Relaxed structures from a DFT study of one Kr atom in amorphous HfSiO4

They can include metastable forms, forms that only their symmetry keeps from distorting, and reference structures, such as a clean host or a free molecule. Many lattices were held, and may come from another functional. Learned potentials proposed many of the starting structures, and made any amorphous part.

A cell of the film with one added Kr (18 Hf, 1 Kr, 72 O and 18 Si atoms), relaxed in r2SCAN+rVV10:
109
Lattice="11.572 0.3556 0.354 0.3579 11.0321 -0.2844 0.3497 -0.2862 11.2527" pbc="T T T"
Hf 0.658 9.713 -0.131
O 1.272 0.48 0.098
O 10.779 6.268 0.191
Si 7.302 7.08 0.16
Hf 3.474 0.734 0.321
O 8.23 11.194 0.275
O 5.365 1.28 0.36
O 10.281 9.4 0.393
O 5.986 7.946 0.496
O 4.158 9.94 0.625
Si 6.935 1.499 0.71
O 11.485 3.955 0.868
O 2.71 4.342 1.035
Si 9.472 10.648 1.136
O 10.448 0.616 1.508
Si 11.115 5.43 1.552
O 8.02 6.903 1.611
O 1.374 9.304 1.688
Hf 0.322 1.63 1.756
O 2.452 1.759 1.832
O 0.792 5.801 1.958
O 7.068 1.974 2.261
O 7.371 4.523 2.294
Si 2.252 5.21 2.295
O 9.886 5.377 2.558
O 8.911 10.229 2.575
Si 8.32 5.752 2.689
O 4.987 3.519 2.796
O 3.35 6.237 2.914
Si 6.582 3.327 3.028
Kr 5.978 8.75 3.196
Si 0.935 9.81 3.153
Hf 3.487 2.437 3.352
O 11.338 3.281 3.431
O 0.611 0.427 3.46
O 4.381 0.698 3.624
O 2.138 4.169 3.556
O 11.061 9.536 3.814
Si 9.548 10.052 4.061
O 8.138 6.05 4.271
O 1.784 9.581 4.534
O 6.87 3.334 4.611
Si 3.319 6.236 4.553
Hf 0.483 3.533 4.793
O 8.812 8.829 4.819
O 2.25 2.221 5.002
O 1.816 6.695 4.999
O 9.15 0.406 5.146
O 4.15 7.546 5.131
Si 4.614 0.423 5.198
O 6.334 10.686 5.334
O 4.086 5.112 5.494
O 3.685 10.731 5.552
O 4.766 2.015 5.772
O 10.84 5.402 5.758
Hf 1.321 0.496 5.885
Hf 8.742 5.446 6.006
Hf 2.655 8.621 6.149
O 11.383 2.332 6.173
O 6.818 7.845 6.328
Si 8.334 8.417 6.307
O 8.797 3.477 6.426
O 1.555 4.381 6.519
Hf 6.559 3.125 6.56
Hf 0.543 6.218 6.595
Hf 3.234 3.225 6.67
Hf 5.268 6.738 6.695
O 0.618 8.286 6.672
Hf 9.549 1.538 6.752
Si 7.083 10.889 6.758
O 7.379 1.324 6.945
O 6.794 5.261 6.93
O 9.263 7.207 6.887
O 11.344 11.121 6.93
O 8.26 9.839 7.108
O 1.952 10.211 7.29
O 4.363 8.712 7.432
O 2.311 1.642 7.451
O 2.485 6.881 7.467
O 4.866 3.626 7.717
O 5.956 10.873 7.904
Si 11.745 9.945 8.037
Si 4.955 9.77 8.52
O 4.794 6.256 8.582
O 9.321 1.61 8.736
O 7.295 3.295 8.675
O 10.542 9.045 8.736
O 11.459 6.112 8.83
Hf 1.685 0.738 9.198
O 0.451 2.234 9.211
Hf 6.031 4.765 9.23
O 3.845 10.659 9.333
Hf 2.791 6.558 9.395
O 12.174 10.65 9.547
Si 8.581 2.763 9.563
O 5.707 8.899 9.642
O 9.597 4.009 9.81
O 2.231 4.626 9.833
O 1.23 7.73 10.035
Hf 11.485 4.363 10.059
Hf 10.599 7.645 10.082
O 3.024 2.101 10.368
O 8.703 7.502 10.416
O 4.764 4.051 10.473
O 7.175 5.473 10.631
Si 3.253 3.656 10.73
O 3.841 7.38 10.819
O 7.956 2.305 10.984
Si 5.091 8.381 11.072

A cell of the film with one added Kr (18 Hf, 1 Kr, 72 O and 18 Si atoms), relaxed in r2SCAN+rVV10:
109
Lattice="11.572 0.3556 0.354 0.3579 11.0321 -0.2844 0.3497 -0.2862 11.2527" pbc="T T T"
Hf 0.668 9.687 -0.144
O 5.443 1.258 0.141
Hf 3.569 0.703 0.182
O 10.721 6.235 0.2
Si 7.27 7.135 0.249
O 8.267 11.242 0.303
O 10.28 9.362 0.402
O 6 8.061 0.642
O 4.141 9.948 0.615
Si 6.939 1.526 0.691
O 11.419 3.919 0.89
Si 9.51 10.644 1.12
O 2.662 4.236 1.199
O 10.525 0.556 1.414
Hf 0.458 1.599 1.634
Si 11.087 5.413 1.553
O 2.555 1.582 1.688
O 7.993 6.886 1.692
O 1.415 9.286 1.658
O 0.767 5.813 1.931
O 6.821 1.996 2.239
Si 2.262 5.36 2.307
O 7.291 4.506 2.355
O 9.872 5.327 2.584
O 8.948 10.295 2.579
Si 8.289 5.704 2.735
O 4.828 3.651 2.831
O 3.326 6.462 2.837
O 0.788 3.017 2.971
Si 6.397 3.347 3.058
Si 0.948 9.809 3.107
Hf 3.228 2.599 3.209
O 0.589 0.428 3.367
Kr 9.472 2.529 3.403
O 4.335 1.003 3.655
O 2.349 4.61 3.824
O 11.088 9.49 3.751
Si 9.578 9.984 4.047
O 8.146 5.954 4.327
Si 3.248 6.113 4.509
O 1.772 9.613 4.503
O 6.72 3.288 4.64
O 8.828 8.723 4.72
Hf 0.569 3.581 4.879
O 2.315 2.295 5.033
O 1.807 6.747 5.059
O 4.133 7.469 5.081
O 9.18 0.262 5.248
Si 4.601 0.518 5.166
O 6.313 10.68 5.193
O 3.681 10.765 5.471
O 4.109 5.115 5.588
O 10.822 5.376 5.76
Hf 1.354 0.5 5.873
O 4.801 1.959 6.003
O 11.356 2.33 6.061
Hf 8.716 5.423 6.086
Hf 2.646 8.566 6.077
O 6.87 7.728 6.236
Si 8.357 8.36 6.225
O 8.76 3.442 6.452
O 1.541 4.395 6.546
Hf 6.529 3.09 6.623
Hf 0.474 6.276 6.613
O 0.562 8.324 6.584
Si 7.069 10.84 6.631
Hf 3.266 3.243 6.712
Hf 5.254 6.707 6.653
Hf 9.54 1.508 6.782
O 7.382 1.277 6.92
O 9.331 7.212 6.872
O 6.79 5.221 7.006
O 8.245 9.787 6.992
O 11.389 11.186 6.985
O 1.982 10.176 7.246
O 2.268 1.652 7.437
O 4.382 8.65 7.365
O 2.378 6.923 7.528
O 4.843 3.629 7.823
O 5.972 10.771 7.807
Si 11.762 9.933 8.018
Si 4.967 9.703 8.462
O 4.747 6.239 8.554
O 10.567 9.02 8.734
O 9.291 1.607 8.756
O 7.231 3.258 8.758
O 11.419 6.092 8.836
Hf 1.679 0.715 9.162
O 0.435 2.213 9.241
O 0.636 10.252 9.168
O 3.862 10.642 9.236
Hf 5.988 4.782 9.278
Hf 2.788 6.539 9.425
Si 8.569 2.772 9.587
O 5.678 8.857 9.641
O 9.573 4.041 9.75
O 2.162 4.645 9.972
Hf 11.462 4.351 10.059
Hf 10.578 7.63 10.098
O 1.208 7.674 10.072
O 3.025 2.131 10.361
O 8.687 7.529 10.5
O 4.689 4.175 10.574
O 7.089 5.568 10.681
Si 3.211 3.664 10.825
O 3.867 7.346 10.849
O 8.053 2.363 11.067
Si 5.093 8.376 11.11
O 1.647 0.169 11.278

A cell of the film with one added Kr (18 Hf, 1 Kr, 72 O and 18 Si atoms), relaxed in r2SCAN+rVV10:
109
Lattice="11.572 0.3556 0.354 0.3579 11.0321 -0.2844 0.3497 -0.2862 11.2527" pbc="T T T"
Hf 0.675 9.72 -0.135
O 1.275 0.487 0.055
Hf 3.496 0.727 0.243
O 5.394 1.233 0.318
Si 7.279 7.209 0.256
O 10.298 9.437 0.402
O 7.942 0.247 0.465
O 4.023 9.926 0.611
Si 6.948 1.532 0.681
O 6.034 8.158 0.696
O 11.537 3.836 0.75
O 2.841 4.296 0.974
Si 9.492 10.718 1.098
O 10.481 0.664 1.508
Si 11.127 5.281 1.46
Hf 0.376 1.678 1.678
O 2.52 1.786 1.715
O 8.026 6.918 1.673
O 1.268 9.298 1.726
O 0.85 5.596 1.817
O 7.058 1.976 2.244
Si 2.322 5.106 2.243
O 7.224 4.552 2.286
O 9.811 5.137 2.34
O 8.831 10.356 2.513
Si 8.312 5.669 2.638
O 4.938 3.434 2.846
O 3.347 6.205 2.867
Si 6.54 3.302 3.039
Si 0.946 9.973 3.147
Hf 3.466 2.304 3.345
O 0.895 0.55 3.399
O 11.39 3.315 3.383
O 2.189 4.097 3.523
O 4.395 0.584 3.627
Kr 10.954 7.459 3.889
O 10.978 10.179 3.867
Si 9.393 10.345 4.036
O 8.26 5.956 4.231
Si 3.388 6.267 4.502
O 1.73 9.588 4.527
O 6.874 3.319 4.61
Hf 0.52 3.494 4.785
O 8.759 9.043 4.763
O 2.27 2.205 5.027
O 1.903 6.696 5.021
O 4.206 7.608 5.034
O 8.839 0.661 5.146
Si 4.629 0.362 5.209
O 6.344 10.626 5.36
O 4.173 5.175 5.46
O 3.682 10.678 5.551
O 4.78 1.96 5.765
Hf 1.331 0.487 5.887
O 10.86 5.28 5.879
Hf 8.765 5.448 6.017
O 11.376 2.287 6.133
Hf 2.668 8.612 6.112
O 6.859 7.836 6.216
Si 8.349 8.473 6.22
O 8.787 3.473 6.453
O 1.622 4.374 6.502
Hf 6.579 3.125 6.563
Hf 0.585 6.209 6.595
Hf 5.299 6.75 6.629
O 0.614 8.273 6.629
Hf 3.272 3.195 6.663
O 9.32 7.271 6.744
Hf 9.527 1.558 6.799
Si 7.074 10.879 6.797
O 6.827 5.289 6.928
O 11.283 11.09 6.918
O 7.319 1.334 7.08
O 8.261 9.831 7.128
O 1.924 10.196 7.266
O 2.36 1.606 7.438
O 4.39 8.679 7.401
O 2.472 6.912 7.493
O 4.901 3.648 7.68
O 5.95 10.816 7.943
Si 11.73 9.915 8.013
O 4.792 6.269 8.519
Si 4.95 9.706 8.531
O 7.334 3.387 8.681
O 10.567 8.984 8.742
O 9.311 1.641 8.785
O 11.469 6.12 8.81
O 0.437 2.214 9.062
Hf 1.672 0.712 9.165
Hf 6.066 4.843 9.215
O 3.813 10.597 9.298
Hf 2.84 6.551 9.409
O 12.161 10.627 9.528
Si 8.583 2.817 9.585
O 5.67 8.847 9.688
O 9.617 4.051 9.823
O 2.277 4.61 9.792
Hf 11.527 4.344 9.959
Hf 10.622 7.628 10.126
O 1.275 7.718 10.081
O 3.034 2.077 10.284
O 4.823 3.98 10.376
O 8.727 7.562 10.509
Si 3.311 3.622 10.664
O 7.044 5.674 10.675
O 3.939 7.251 10.882
O 7.92 2.405 11.001
Si 5.082 8.373 11.154
O 11.171 5.91 11.395

A cell of the film with one added Kr (18 Hf, 1 Kr, 72 O and 18 Si atoms), relaxed in r2SCAN+rVV10:
109
Lattice="11.572 0.3556 0.354 0.3579 11.0321 -0.2844 0.3497 -0.2862 11.2527" pbc="T T T"
Hf 0.597 9.88 -0.237
Si 7.283 7.224 0.226
O 8.126 11.159 0.223
Hf 3.399 0.757 0.291
O 10.923 6.244 0.291
O 5.293 1.262 0.376
O 10.303 9.484 0.419
O 3.987 9.918 0.536
O 6.063 8.221 0.628
Si 6.871 1.487 0.681
O 11.476 3.839 0.832
O 2.668 4.281 1.007
Si 9.397 10.718 1.106
O 10.244 0.813 1.431
Si 11.094 5.253 1.609
O 7.957 6.936 1.676
Kr 1.957 7.866 1.654
O 1.159 10.372 1.72
Hf 0.275 1.523 1.833
O 2.412 1.648 1.893
O 7.062 1.976 2.224
O 0.713 5.458 2.214
O 7.163 4.577 2.284
Si 2.255 4.975 2.373
O 9.736 5.196 2.427
O 8.847 10.264 2.543
Si 8.232 5.709 2.666
O 4.907 3.359 2.798
Si 6.511 3.295 3.005
O 3.411 5.973 2.962
Si 0.797 10.093 3.285
Hf 3.495 2.218 3.437
O 11.311 3.3 3.419
O 4.314 0.427 3.641
O 2.202 3.945 3.619
O 11.026 9.585 3.729
O 0.37 0.643 3.943
Si 9.49 10.074 4.021
O 8.155 6.006 4.257
O 1.785 9.619 4.481
O 6.834 3.309 4.58
Si 3.362 6.191 4.571
Hf 0.468 3.464 4.809
O 8.804 8.824 4.775
O 1.858 6.673 4.981
O 4.19 7.548 5.049
O 9.113 0.407 5.141
O 2.227 2.136 5.072
Si 4.592 0.285 5.224
O 6.345 10.581 5.31
O 4.138 5.118 5.551
O 4.731 1.935 5.671
O 3.675 10.634 5.654
O 10.86 5.373 5.764
Hf 1.27 0.51 5.956
Hf 8.766 5.437 5.992
Hf 2.661 8.618 6.095
O 6.849 7.852 6.303
Si 8.362 8.417 6.277
O 11.368 2.416 6.394
O 8.776 3.459 6.387
Hf 6.575 3.122 6.533
O 1.599 4.381 6.497
Hf 0.558 6.205 6.594
Hf 5.301 6.739 6.644
O 0.592 8.277 6.563
Hf 3.257 3.201 6.654
Si 7.085 10.859 6.735
Hf 9.536 1.533 6.767
O 9.296 7.211 6.849
O 7.351 1.308 6.939
O 6.811 5.262 6.895
O 11.3 11.088 6.921
O 8.287 9.834 7.093
O 1.896 10.146 7.321
O 4.361 8.666 7.437
O 2.381 1.619 7.466
O 2.447 6.918 7.451
O 4.907 3.546 7.702
O 5.929 10.865 7.853
Si 11.755 9.908 8.002
O 4.754 6.176 8.475
Si 4.935 9.771 8.494
O 9.308 1.629 8.745
O 7.343 3.368 8.661
O 10.635 8.956 8.765
O 11.497 6.116 8.869
O 0.455 2.295 9.065
Hf 1.663 0.785 9.171
Hf 6.036 4.789 9.226
O 3.801 10.642 9.295
Hf 2.827 6.582 9.357
O 12.087 10.728 9.524
Si 8.579 2.782 9.579
O 5.754 8.965 9.626
O 2.279 4.653 9.812
O 9.595 4.014 9.903
Hf 11.501 4.354 10.083
O 1.313 7.838 10.051
Hf 10.684 7.614 10.171
O 3.058 2.118 10.306
O 4.806 4.042 10.488
O 8.79 7.539 10.525
O 7.039 5.711 10.615
Si 3.283 3.663 10.702
O 4.052 7.284 10.706
O 7.869 2.301 10.951
Si 5.139 8.435 11.048
O 1.537 0.373 11.232

A cell of the film with one added Kr (18 Hf, 1 Kr, 72 O and 18 Si atoms), relaxed in r2SCAN+rVV10:
109
Lattice="11.2157 -0.1662 -0.1465 -0.1664 11.2739 -0.4924 -0.1392 -0.4889 11.7162" pbc="T T T"
O 2.543 9.437 -0.381
O -0.001 6.443 -0.152
O 6.981 9.038 -0.126
Si 8.045 10.332 -0.134
Si 9.163 3.084 -0.018
O 8.472 6.77 -0.037
Si 2.181 2.17 0.344
O 1.052 3.299 0.335
O 7.623 3.504 0.345
O 5.713 5.088 0.3
Hf 6.071 7.223 0.329
O 9.549 10.232 0.413
Hf 0.137 4.854 1.012
O 7.491 0.294 1.063
O 4.584 8.092 1.122
O 0.911 8.412 1.093
O 9.873 2.958 1.454
Si 8.68 6.778 1.569
Hf 2.894 9.081 1.561
Hf 10.733 9.441 1.742
O 3.763 10.943 1.847
Hf 5.734 0.651 1.855
O 2.503 1.867 1.923
O 5.701 2.554 1.962
O 1.583 5.699 2.04
O 7.146 6.413 2.038
O 9.727 5.615 2.127
O 9.293 8.107 2.186
O 1.336 10.673 2.207
Hf 6.289 4.371 2.313
Si 2.642 0.582 2.851
O 2.661 7.964 3.177
Si 1.832 6.615 3.338
O 4.794 4.766 3.436
Hf 9.833 2.526 3.481
O 7.706 4.008 3.741
Si 10.307 5.701 3.732
O 10.46 9.881 3.683
O 6.105 0.229 3.767
O 10.875 4.227 3.847
O 0.29 7.034 3.83
O 0.007 1.459 3.851
O 8.475 1.231 4.007
O 2.668 0.858 4.413
O 2.506 5.703 4.486
Si 7.129 0.871 4.818
Si 4.038 5.294 4.755
O 9.353 6.426 4.76
Hf 0.919 0.123 5.047
Hf 10.229 8.3 4.997
O 4.901 6.594 5.189
O 8.377 8.869 5.19
Si 7.483 3.664 5.344
O 1.121 9.473 5.302
O 6.608 2.306 5.442
O 5.745 9.038 5.67
O 9.051 3.359 5.817
O 3.967 4.198 5.94
Si 7.237 9.628 5.994
O 7.408 -0.08 6.107
O 6.884 4.773 6.334
Si 4.944 7.78 6.251
Kr 4.376 0.295 6.625
O 0.683 6.85 6.622
O 0.876 1.028 6.753
O 3.466 8.017 6.874
O 10.507 8.713 6.973
Hf 1.509 8.701 7.052
O 0.041 4.232 7.195
Si 9.711 3.612 7.313
Si 3.569 4.244 7.503
O 5.781 7.291 7.599
O 7.515 9.382 7.602
Si 0.767 5.621 7.655
O 2.421 5.425 7.822
O 3.016 2.869 8.019
O 9.469 2.241 8.138
O 8.974 4.844 8.114
O 1.769 10.458 8.093
Hf 6.842 5.53 8.162
O 4.761 4.996 8.338
Hf 1.901 1.268 8.39
Hf 9.445 9.134 8.597
O 10.167 -0.283 8.949
Hf 3.745 6.894 9.022
O 8.06 7.111 8.968
O 2.002 8.143 9.011
O 0.194 5.964 9.129
Si 10.152 1.287 9.282
Hf 6.483 8.537 9.311
O 4.53 8.975 9.321
O 3.751 0.698 9.419
O 0.462 1.975 9.503
O 7.153 4.456 9.83
Hf 2.869 10.154 9.81
O 10.397 7.935 9.921
O 7.943 9.889 9.946
Hf 9.533 5.826 9.988
O 5.624 6.745 10.047
O 5.682 2.358 10.31
O 2.797 6.286 10.58
Si 4.437 1.41 10.697
O 9.26 1.388 10.672
Hf 1.091 7.365 10.754
Si 6.396 3.636 10.971
O 9.681 3.909 11.016
O 1.833 0.278 11.278
O 3.377 2.389 11.43
O 4.722 0.072 11.604

A cell of the film with one added Kr (18 Hf, 1 Kr, 72 O and 18 Si atoms), relaxed in r2SCAN+rVV10:
109
Lattice="11.2157 -0.1662 -0.1465 -0.1664 11.2739 -0.4924 -0.1392 -0.4889 11.7162" pbc="T T T"
O 2.503 9.455 -0.405
O 0.025 6.418 -0.151
O 6.948 9.007 -0.162
O 8.516 6.779 -0.058
Si 8.014 10.307 -0.106
Si 9.197 3.061 0.006
Si 2.233 2.133 0.301
O 7.652 3.475 0.338
O 5.724 5.051 0.261
Hf 6.064 7.162 0.291
O 1.104 3.26 0.391
O 9.517 10.204 0.443
Hf 0.172 4.834 1.02
O 4.461 7.903 0.98
O 7.449 0.238 1.138
O 0.913 8.389 1.089
O 9.886 2.946 1.491
Si 8.718 6.748 1.544
Hf 2.894 9.016 1.516
Hf 10.739 9.426 1.739
Hf 5.683 0.697 1.847
O 5.652 2.605 1.811
O 3.796 10.844 1.849
O 2.632 1.766 1.86
O 7.189 6.328 1.979
O 9.771 5.604 2.12
O 1.578 5.699 2.081
O 9.313 8.074 2.196
O 1.328 10.673 2.2
Hf 6.297 4.363 2.293
Si 2.692 0.515 2.853
Kr 6.417 9.041 2.95
O 2.656 7.984 3.186
O 4.82 4.82 3.418
Si 1.828 6.634 3.367
Hf 9.796 2.542 3.541
O 7.704 4.019 3.747
Si 10.301 5.732 3.744
O 10.422 9.922 3.658
O 5.922 0.596 3.82
O -0.007 1.496 3.921
O 10.827 4.249 3.919
O 0.29 7.05 3.864
O 8.401 1.285 4.107
O 2.725 0.786 4.423
O 2.535 5.74 4.507
Si 4.082 5.363 4.741
O 9.3 6.501 4.706
Si 7.009 1.04 4.903
Hf 0.936 0.123 5.041
Hf 10.134 8.373 4.982
O 4.933 6.692 5.139
O 8.314 9.016 5.281
O 1.037 9.455 5.304
Si 7.497 3.779 5.371
O 6.579 2.47 5.582
O 9.051 3.407 5.84
O 5.631 9.168 5.824
O 4.041 4.265 5.922
Si 7.143 9.752 6.084
O 7.218 0.026 6.158
O 6.945 4.948 6.311
Si 4.921 7.808 6.283
O 0.7 6.781 6.642
O 0.928 1.01 6.755
O 3.426 7.94 6.891
Hf 1.462 8.647 7.035
O 10.47 8.656 6.98
O 0.057 4.173 7.236
Si 9.715 3.594 7.34
Si 3.615 4.206 7.475
O 5.775 7.294 7.603
Si 0.789 5.561 7.676
O 7.473 9.46 7.666
O 2.439 5.348 7.841
O 3.093 2.789 7.912
O 1.803 10.433 8.025
O 9.455 2.215 8.148
O 8.994 4.836 8.138
Hf 6.852 5.553 8.189
O 4.786 4.96 8.34
Hf 1.93 1.248 8.401
Hf 9.434 9.125 8.615
O 10.193 -0.299 8.956
Hf 3.742 6.857 9.001
O 8.071 7.132 8.961
O 1.992 8.133 8.997
O 0.213 5.938 9.141
O 3.837 0.629 9.31
Si 10.172 1.275 9.288
Hf 6.479 8.539 9.33
O 4.519 8.923 9.333
O 0.473 1.991 9.482
O 7.19 4.436 9.834
Hf 2.874 10.116 9.756
O 10.402 7.923 9.921
Hf 9.556 5.803 9.991
O 5.647 6.699 10.015
O 7.945 9.897 9.981
O 5.733 2.313 10.273
Si 4.473 1.365 10.612
O 2.783 6.265 10.551
O 9.306 1.366 10.696
Hf 1.092 7.353 10.737
Si 6.428 3.591 10.954
O 9.716 3.885 11.036
O 1.846 0.283 11.17
O 3.385 2.355 11.304
O 4.714 0.052 11.57

A cell of the film with one added Kr (18 Hf, 1 Kr, 72 O and 18 Si atoms), relaxed in r2SCAN+rVV10:
109
Lattice="11.2157 -0.1662 -0.1465 -0.1664 11.2739 -0.4924 -0.1392 -0.4889 11.7162" pbc="T T T"
O 2.611 9.406 -0.401
O 0.025 6.43 -0.165
Si 8.066 10.371 -0.164
O 7.004 9.08 -0.14
Si 9.145 3.086 -0.026
O 8.502 6.793 -0.038
O 7.599 3.507 0.311
O 5.736 5.167 0.337
Hf 6.105 7.277 0.348
Si 2.108 2.105 0.41
O 0.944 3.197 0.42
O 9.55 10.269 0.435
O 7.489 0.355 0.969
Hf 0.131 4.845 1.017
O 4.619 8.129 1.146
O 0.908 8.459 1.064
O 9.817 2.956 1.458
Si 8.714 6.792 1.568
Hf 2.909 9.1 1.551
Hf 5.742 0.685 1.798
Hf 10.748 9.476 1.756
O 3.787 10.955 1.825
O 2.49 1.845 1.988
O 5.697 2.585 1.958
O 1.601 5.692 2.012
O 9.746 5.61 2.116
O 7.186 6.443 2.053
O 9.345 8.108 2.193
Hf 6.326 4.392 2.317
O 1.381 10.655 2.276
Si 2.694 0.569 2.919
O 2.672 7.958 3.144
Si 1.852 6.609 3.31
O 4.827 4.81 3.417
Hf 9.883 2.487 3.456
O 6.115 0.193 3.69
O 7.722 3.992 3.745
Si 10.346 5.661 3.715
O 10.467 9.856 3.718
O 0.052 1.407 3.83
O 10.937 4.194 3.779
O 0.31 7.013 3.812
O 8.484 1.214 3.883
O 2.756 0.788 4.496
O 2.534 5.717 4.467
Si 7.167 0.812 4.72
Si 4.075 5.34 4.733
O 9.404 6.342 4.778
Hf 10.245 8.241 4.989
Hf 0.955 0.08 5.059
O 4.934 6.648 5.159
O 8.348 8.684 5.161
Si 7.505 3.601 5.333
O 1.181 9.441 5.277
O 6.656 2.222 5.408
O 5.709 9.114 5.726
O 9.081 3.308 5.802
O 7.548 -0.197 5.924
O 4.02 4.248 5.918
Si 7.273 9.557 5.941
O 6.895 4.692 6.338
Si 4.954 7.802 6.257
O 0.691 6.859 6.61
O 0.86 1.018 6.745
O 3.477 7.985 6.893
O 10.53 8.739 6.94
Hf 1.531 8.706 7.043
O 0.065 4.241 7.159
Si 9.744 3.604 7.292
Si 3.597 4.257 7.471
Si 0.784 5.625 7.638
O 5.816 7.287 7.581
O 7.59 9.339 7.553
O 2.434 5.418 7.809
O 3.057 2.85 7.917
O 1.834 10.477 8.047
O 9.558 2.242 8.138
O 8.989 4.824 8.097
Hf 6.863 5.516 8.136
O 4.774 5.007 8.332
Kr 6.711 0.943 8.416
Hf 1.913 1.29 8.356
Hf 9.483 9.143 8.58
O 10.232 -0.279 8.967
Hf 3.761 6.901 9.025
O 8.074 7.09 8.963
O 2.013 8.162 9.009
O 0.202 5.961 9.109
Si 10.208 1.292 9.3
Hf 6.512 8.536 9.286
O 4.563 9.005 9.292
O 3.719 0.749 9.403
O 0.522 1.978 9.536
O 7.154 4.478 9.828
Hf 2.892 10.166 9.804
O 10.414 7.931 9.906
O 7.986 9.883 9.914
Hf 9.548 5.823 9.978
O 5.625 6.778 10.062
O 5.506 2.527 10.382
O 2.795 6.273 10.558
O 9.285 1.395 10.667
Si 4.341 1.48 10.711
Hf 1.104 7.369 10.748
Si 6.372 3.711 10.988
O 9.675 3.914 11.021
O 1.814 0.205 11.342
O 3.241 2.39 11.459
O 4.684 0.126 11.577

A cell of the film with one added Kr (18 Hf, 1 Kr, 72 O and 18 Si atoms), relaxed in r2SCAN+rVV10:
109
Lattice="11.2157 -0.1662 -0.1465 -0.1664 11.2739 -0.4924 -0.1392 -0.4889 11.7162" pbc="T T T"
O 2.493 9.456 -0.396
Si 8.029 10.331 -0.152
O -0.045 6.47 -0.092
O 6.945 9.055 -0.131
O 8.467 6.804 0.016
Si 9.198 3.083 0.067
Si 2.234 2.199 0.212
O 1.124 3.349 0.288
O 5.735 5.063 0.323
Hf 6.105 7.195 0.314
O 7.649 3.476 0.385
O 9.542 10.179 0.354
Hf 0.157 4.863 1.027
O 7.528 0.303 1.081
O 4.579 8.001 1.11
O 0.94 8.376 1.099
O 9.924 3.003 1.538
Hf 2.925 9.023 1.526
Si 8.687 6.788 1.627
Hf 10.761 9.433 1.679
O 3.801 10.878 1.706
Hf 5.742 0.683 1.789
O 2.593 1.825 1.769
O 5.7 2.588 1.937
O 1.543 5.699 2.126
O 7.147 6.415 2.071
O 1.348 10.704 2.137
O 9.739 5.626 2.177
O 9.307 8.122 2.239
Hf 6.273 4.39 2.365
Si 2.717 0.553 2.72
O 2.622 7.997 3.199
Si 1.792 6.65 3.404
O 4.75 4.759 3.459
Hf 9.796 2.536 3.563
O 10.513 9.929 3.574
O 5.975 0.294 3.721
O 7.691 4.059 3.81
Si 10.256 5.74 3.807
O 0.026 1.527 3.947
O 0.258 7.049 3.916
O 8.335 1.305 4.04
O 10.743 4.254 4.04
O 2.826 0.823 4.28
O 2.487 5.744 4.543
O 9.252 6.546 4.734
Si 6.937 0.956 4.809
Si 4.014 5.302 4.784
Hf 10.054 8.438 4.901
Hf 1.083 0.135 4.975
O 8.201 9.04 5.101
O 4.898 6.601 5.189
O 1.042 9.49 5.322
O 6.449 2.401 5.425
Si 7.417 3.7 5.403
O 5.555 9.102 5.724
O 8.937 3.309 5.965
O 3.942 4.211 5.973
Si 7.047 9.711 5.988
O 7.064 0.005 6.125
Si 4.865 7.769 6.273
Kr 9.873 0.327 6.351
O 6.847 4.827 6.386
O 1.444 1.075 6.631
O 0.647 6.759 6.728
O 3.377 7.91 6.901
O 10.383 8.679 6.921
Hf 1.402 8.628 7.037
O -0.025 4.153 7.292
Si 9.632 3.599 7.439
Si 3.594 4.21 7.545
O 5.752 7.312 7.599
O 7.445 9.433 7.572
Si 0.74 5.526 7.742
O 2.389 5.317 7.903
O 3.207 2.81 8.121
O 1.758 10.409 8.051
O 8.94 4.895 8.166
Hf 6.816 5.569 8.216
Hf 2.035 1.237 8.435
O 9.374 2.296 8.378
O 4.759 5.022 8.36
Hf 9.402 9.116 8.601
Hf 3.714 6.867 9.026
O 8.032 7.164 8.99
O 1.955 8.115 9.011
O 10.189 -0.311 9.113
O 0.183 5.883 9.221
O 3.911 0.563 9.286
Hf 6.443 8.56 9.298
O 4.482 8.922 9.32
Si 10.19 1.281 9.4
O 0.483 1.978 9.403
Hf 2.845 10.099 9.751
O 7.174 4.496 9.895
O 10.375 7.907 9.898
O 7.89 9.912 9.928
Hf 9.504 5.834 10.035
O 5.622 6.737 10.039
O 5.774 2.331 10.282
Si 4.517 1.359 10.571
O 2.783 6.287 10.612
O 9.383 1.349 10.837
Hf 1.075 7.343 10.756
Si 6.433 3.611 11.001
O 1.854 0.337 11.092
O 9.681 3.907 11.066
O 3.416 2.366 11.223
O 4.761 0.072 11.552
